Relaxed point defects in Sr4Li4Sb3As (Pm)

Each is one defect in a periodic cell, named by the atoms that it adds and removes. Nearby atoms may have rearranged, and its site needn't be the most stable one. Unless it was free, the lattice is the bulk crystal's, which may come from another functional.

Sr in place of one Sb atom (As4Li16Sb11Sr17, charge -1), relaxed in r2SCAN+rVV10:
48
Lattice="-7.9022 0 -8.3428 7.9461 0 -8.3566 7.9241 -9.4685 -0.0069" pbc="T T T"
Li 5.25 -4.798 -15.118
Li 2.781 -2.378 -13.949
As 5.714 -7.052 -13.753
Sr 7.878 -9.46 -13.004
Sr -3.863 -0.01 -12.382
Sr 12.024 -9.466 -12.198
Sr 3.966 -4.798 -12.201
Sb 9.67 -7.11 -11.254
Li 6.322 -2.487 -11.326
Sb 1.733 -7.185 -11.176
Sb 1.76 -2.362 -11.244
Li 6.559 -7.115 -11.146
Li -1.363 -2.341 -11.128
Li 1.221 -0.005 -9.86
Li 1.275 -4.718 -9.804
Li 9.183 -4.745 -9.813
Sb -1.783 -4.727 -9.702
Sb 6.136 -4.74 -9.686
Li -5.282 -0.002 -9.745
Sb -1.954 -0.002 -9.672
Sr 11.964 -7.176 -8.717
Sr 4.017 -2.271 -8.701
Sr 3.957 -6.961 -8.607
Sr -3.954 -2.514 -8.587
Sr 7.803 -7.106 -8.001
Sr -0.134 -2.373 -7.967
Sr -0.086 -6.902 -7.805
Sr 7.795 -2.568 -7.773
Sb 10.088 -9.456 -7.096
Sb -5.792 -0.004 -7.07
Sb 10.093 -4.8 -7.009
Sb 2.178 -4.661 -6.996
Li 5.129 -9.454 -6.883
Li 5.195 -4.692 -6.774
Li 5.432 -0.007 -6.795
Li 10.662 -7.128 -5.673
Li 2.776 -7.113 -5.61
As 5.654 -7.07 -5.616
As -2.256 -2.427 -5.578
Li 2.714 -2.346 -5.647
As 5.684 -2.412 -5.388
Sr -0.108 -0.021 -4.72
Sr 7.853 -4.758 -4.507
Sr -0.079 -4.713 -4.52
Sr 3.944 -4.686 -3.849
Li 6.322 -6.985 -2.988
Sb 1.717 -2.278 -2.835
Sr -0.333 -0.007 -1.348

Sr in place of one Sb atom (As4Li16Sb11Sr17, charge -3), relaxed in r2SCAN+rVV10:
48
Lattice="-7.9022 0 -8.3428 7.9461 0 -8.3566 7.9241 -9.4685 -0.0069" pbc="T T T"
Li 5.252 -4.807 -15.142
Li 2.786 -2.345 -13.95
As 5.727 -7.044 -13.75
Sr 7.869 -9.455 -12.977
Sr -3.873 -0.011 -12.374
Sr 3.98 -4.783 -12.204
Sr 12.085 -9.461 -12.088
Sb 9.677 -7.095 -11.272
Li 6.368 -2.497 -11.312
Sb 1.77 -2.367 -11.25
Sb 1.752 -7.166 -11.172
Li -1.39 -2.342 -11.158
Li 6.543 -7.123 -11.146
Li 9.285 -9.462 -9.855
Li 1.281 -4.716 -9.809
Li 9.216 -4.743 -9.81
Li -5.341 -0.004 -9.76
Sb 6.137 -4.756 -9.668
Sb -1.795 -4.73 -9.739
Sb -1.936 -0.004 -9.692
Sr 11.96 -7.204 -8.713
Sr 4.024 -2.242 -8.713
Sr 3.945 -6.986 -8.598
Sr -3.957 -2.51 -8.613
Sr 7.812 -7.125 -8.023
Sr -0.143 -2.357 -8
Sr -0.106 -6.902 -7.809
Sr 7.808 -2.56 -7.788
Sb -5.806 0 -7.072
Sb 10.084 -9.466 -7.041
Sb 10.097 -4.805 -7.01
Sb 2.152 -4.657 -6.999
Li 5.226 -4.703 -6.802
Li -2.816 -0.025 -6.831
Li 5.405 -0.001 -6.807
Li 2.749 -7.132 -5.598
As 5.658 -7.092 -5.627
Li 10.631 -7.129 -5.646
As -2.264 -2.417 -5.604
Li 2.668 -2.329 -5.643
As 5.682 -2.411 -5.397
Sr -0.154 -0.028 -4.721
Sr -0.086 -4.72 -4.514
Sr 7.865 -4.748 -4.526
Sr 3.943 -4.681 -3.882
Li 6.366 -6.973 -2.987
Sb 1.709 -2.283 -2.822
Sr 7.538 -9.46 -1.306

Sr in place of one Sb atom (As4Li16Sb11Sr17, charge +2, atomic moments summing to 0.3 μB), relaxed in r2SCAN+rVV10:
48
Lattice="-7.9022 0 -8.3428 7.9461 0 -8.3566 7.9241 -9.4685 -0.0069" pbc="T T T"
Li 5.288 -4.791 -15.222
Li 2.835 -2.338 -14.013
As 5.976 -7.111 -13.748
Sr -0.078 -0.393 -13.076
Sr 4.076 -4.541 -12.282
Sr -3.86 -0.207 -12.263
Sr 4.074 0 -12.21
Li 5.259 -7.108 -11.282
Sr 8.264 -7.111 -11.309
Sb 2.071 -7.096 -11.248
Sb 1.829 -2.364 -11.242
Li -1.228 -2.425 -11.06
Li 6.693 -2.32 -11.084
Li 1.366 -9.403 -9.774
Li 1.365 -4.776 -9.804
Sb 6.291 -9.378 -9.735
Sb 6.312 -4.84 -9.744
Li 9.376 -4.583 -9.727
Li 1.444 -0.152 -9.664
Sb 14.155 -9.452 -9.647
Sb -1.709 -4.759 -9.631
Sr 11.836 -7.14 -8.828
Sr 4.043 -2.395 -8.688
Sr -3.88 -2.326 -8.656
Sr 3.997 -7.103 -8.545
Sr -0.01 -2.351 -7.968
Sr 7.921 -2.393 -7.995
Sr -0.015 -7.094 -7.861
Sr 7.895 -7.131 -7.681
Sb 2.271 -4.721 -7.052
Sb 2.249 -9.449 -6.968
Sb 10.213 -4.751 -7.037
Sb 2.293 -0.019 -6.962
Li 13.19 -9.422 -6.871
Li 5.305 -9.442 -6.766
Li 5.306 -4.749 -6.794
Li 2.842 -2.415 -5.674
Li 10.944 -7.116 -5.613
Li 2.875 -7.042 -5.626
As 5.765 -2.465 -5.539
As -2.154 -2.285 -5.516
As 5.755 -7.104 -5.403
Sr -0.042 -4.37 -4.734
Sr 7.974 -9.442 -4.485
Sr 7.965 -4.779 -4.509
Sr 4.058 -4.717 -3.869
Sb 1.816 -2.351 -2.83
Li 6.63 -7.102 -2.742

Sr in place of one Sb atom (As4Li16Sb11Sr17, charge +4, atomic moments summing to 0.2 μB), relaxed in r2SCAN+rVV10:
48
Lattice="-7.9022 0 -8.3428 7.9461 0 -8.3566 7.9241 -9.4685 -0.0069" pbc="T T T"
Li 5.301 -4.729 -15.216
Li 2.832 -2.335 -14.038
As 5.977 -7.099 -13.763
Sr -0.085 -0.425 -13.144
Sr 4.063 -4.512 -12.295
Sr -3.865 -0.234 -12.273
Sr 4.168 -0.076 -12.239
Sr 8.058 -7.11 -11.361
Li 5.11 -7.101 -11.326
Sb 2.074 -7.1 -11.244
Sb 1.837 -2.308 -11.245
Li -1.197 -2.408 -11.055
Li 6.721 -2.318 -11.059
Li 1.364 -9.433 -9.769
Sb 6.322 -9.353 -9.751
Sb 6.321 -4.854 -9.759
Li 1.368 -4.768 -9.783
Sb 14.168 -9.458 -9.638
Sb -1.679 -4.746 -9.632
Li 9.299 -4.564 -9.64
Li 1.377 -0.188 -9.634
Sr 11.984 -7.101 -8.678
Sr 4.045 -2.401 -8.684
Sr -3.877 -2.335 -8.666
Sr 3.999 -7.102 -8.57
Sr -0.016 -2.354 -7.957
Sr 7.911 -2.389 -7.974
Sr 0.021 -7.101 -7.873
Sr 7.862 -7.104 -7.608
Sb 2.271 -9.452 -6.971
Sb 10.214 -9.456 -7.023
Sb 2.269 -4.757 -6.974
Sb 10.215 -4.756 -7.034
Li 5.267 -0.006 -6.863
Li 5.308 -9.437 -6.798
Li 5.3 -4.757 -6.796
Li 3.015 -7.106 -5.698
Li 2.839 -2.416 -5.698
Li 10.902 -7.111 -5.584
As 5.748 -2.47 -5.551
As -2.161 -2.27 -5.543
As 5.733 -7.101 -5.367
Sr -0.104 -4.311 -4.772
Sr 7.989 -9.444 -4.484
Sr 7.977 -4.766 -4.493
Sr 4.14 -4.666 -3.874
Sb 1.813 -2.424 -2.852
Li 6.641 -7.103 -2.73

Sr in place of one Sb atom (As4Li16Sb11Sr17, charge -2, atomic moments summing to 0.3 μB), loosely relaxed in r2SCAN+rVV10:
48
Lattice="-7.9022 0 -8.3428 7.9461 0 -8.3566 7.9241 -9.4685 -0.0069" pbc="T T T"
Li 5.249 -4.8 -15.132
Li 2.795 -2.35 -13.945
As 5.723 -7.048 -13.764
Sr 7.889 -9.464 -12.991
Sr -3.882 -0.008 -12.395
Sr 3.967 -4.786 -12.212
Sr 12.093 -9.458 -12.095
Sb 9.665 -7.095 -11.273
Li 6.381 -2.489 -11.302
Sb 1.765 -2.372 -11.255
Sb 1.743 -7.171 -11.173
Li 6.55 -7.133 -11.156
Li -1.379 -2.342 -11.151
Li 9.255 -9.466 -9.869
Li 1.288 -4.714 -9.807
Li 9.202 -4.744 -9.81
Li -5.348 -0.002 -9.757
Sb 6.137 -4.764 -9.682
Sb -1.78 -4.727 -9.718
Sb -1.948 -0.009 -9.684
Sr 11.929 -7.194 -8.717
Sr 4.001 -2.256 -8.692
Sr 3.944 -6.985 -8.601
Sr -3.97 -2.51 -8.599
Sr 7.816 -7.127 -8.016
Sr -0.122 -2.347 -7.986
Sr -0.086 -6.904 -7.8
Sr 7.808 -2.537 -7.791
Sb 10.078 -9.457 -7.077
Sb -5.781 -0.002 -7.062
Sb 10.092 -4.804 -6.997
Sb 2.167 -4.657 -6.994
Li 13.35 -9.467 -6.826
Li 5.214 -4.706 -6.792
Li -2.808 -0.011 -6.837
Li 10.626 -7.132 -5.657
Li 2.774 -7.129 -5.596
As 5.662 -7.075 -5.613
As -2.256 -2.425 -5.575
Li 2.658 -2.33 -5.639
As 5.693 -2.412 -5.411
Sr -0.109 -0.033 -4.743
Sr 7.864 -4.764 -4.502
Sr -0.076 -4.711 -4.514
Sr 3.932 -4.682 -3.871
Li 6.357 -6.99 -2.983
Sb 1.705 -2.282 -2.825
Sr 7.48 -9.457 -1.346

Sr in place of one Li atom (As4Li15Sb12Sr17, charge +1), relaxed in r2SCAN+rVV10:
48
Lattice="-7.9022 0 -8.3428 7.9461 0 -8.3566 7.9241 -9.4685 -0.0069" pbc="T T T"
Li 5.274 -4.735 -15.172
Li 2.836 -2.373 -13.98
As 5.759 -7.108 -13.854
Sr -0.023 0 -12.91
Sr -3.88 -0.001 -12.282
Sr 4.064 -4.742 -12.229
Sr 3.991 -0.002 -12.036
Sb 1.786 -7.094 -11.277
Li 6.663 -7.073 -11.185
Sb 9.717 -7.098 -11.24
Li -1.259 -2.386 -11.172
Sb 1.794 -2.374 -11.228
Li 6.689 -2.388 -11.107
Sb 6.208 -9.46 -9.836
Li 1.258 -4.763 -9.843
Li 9.186 -4.718 -9.85
Li 1.244 -0.008 -9.811
Sb 6.18 -4.734 -9.658
Sb -1.746 -4.735 -9.647
Sb 6.198 -0.002 -9.635
Sr 3.888 -6.995 -8.84
Sr -4.029 -2.465 -8.828
Sr 11.886 -7.097 -8.688
Sr 3.966 -2.372 -8.677
Sr 7.937 -7.022 -7.989
Sr 0.012 -2.45 -7.979
Sr -0.081 -7.089 -7.915
Sr 7.844 -2.384 -7.921
Sb 2.229 -4.757 -7.034
Sb 10.149 -4.715 -7.043
Sb -5.753 -0.002 -7.04
Sb 2.149 -0.001 -7.03
Sr 5.339 -9.459 -6.856
Li 13.194 -9.462 -6.842
Li 5.258 -4.734 -6.818
Li 10.733 -7.097 -5.656
Li 2.814 -7.11 -5.628
Li 2.806 -2.384 -5.647
As 5.739 -2.369 -5.501
As 5.808 -6.987 -5.363
As -2.121 -2.486 -5.374
Sr -0.015 -4.764 -4.563
Sr 7.912 -4.701 -4.568
Sr 7.976 -9.466 -4.446
Sr 4.041 -4.732 -3.881
Sb 1.769 -2.376 -2.927
Li 6.666 -7.071 -2.756
Li 1.266 -0.006 -1.446
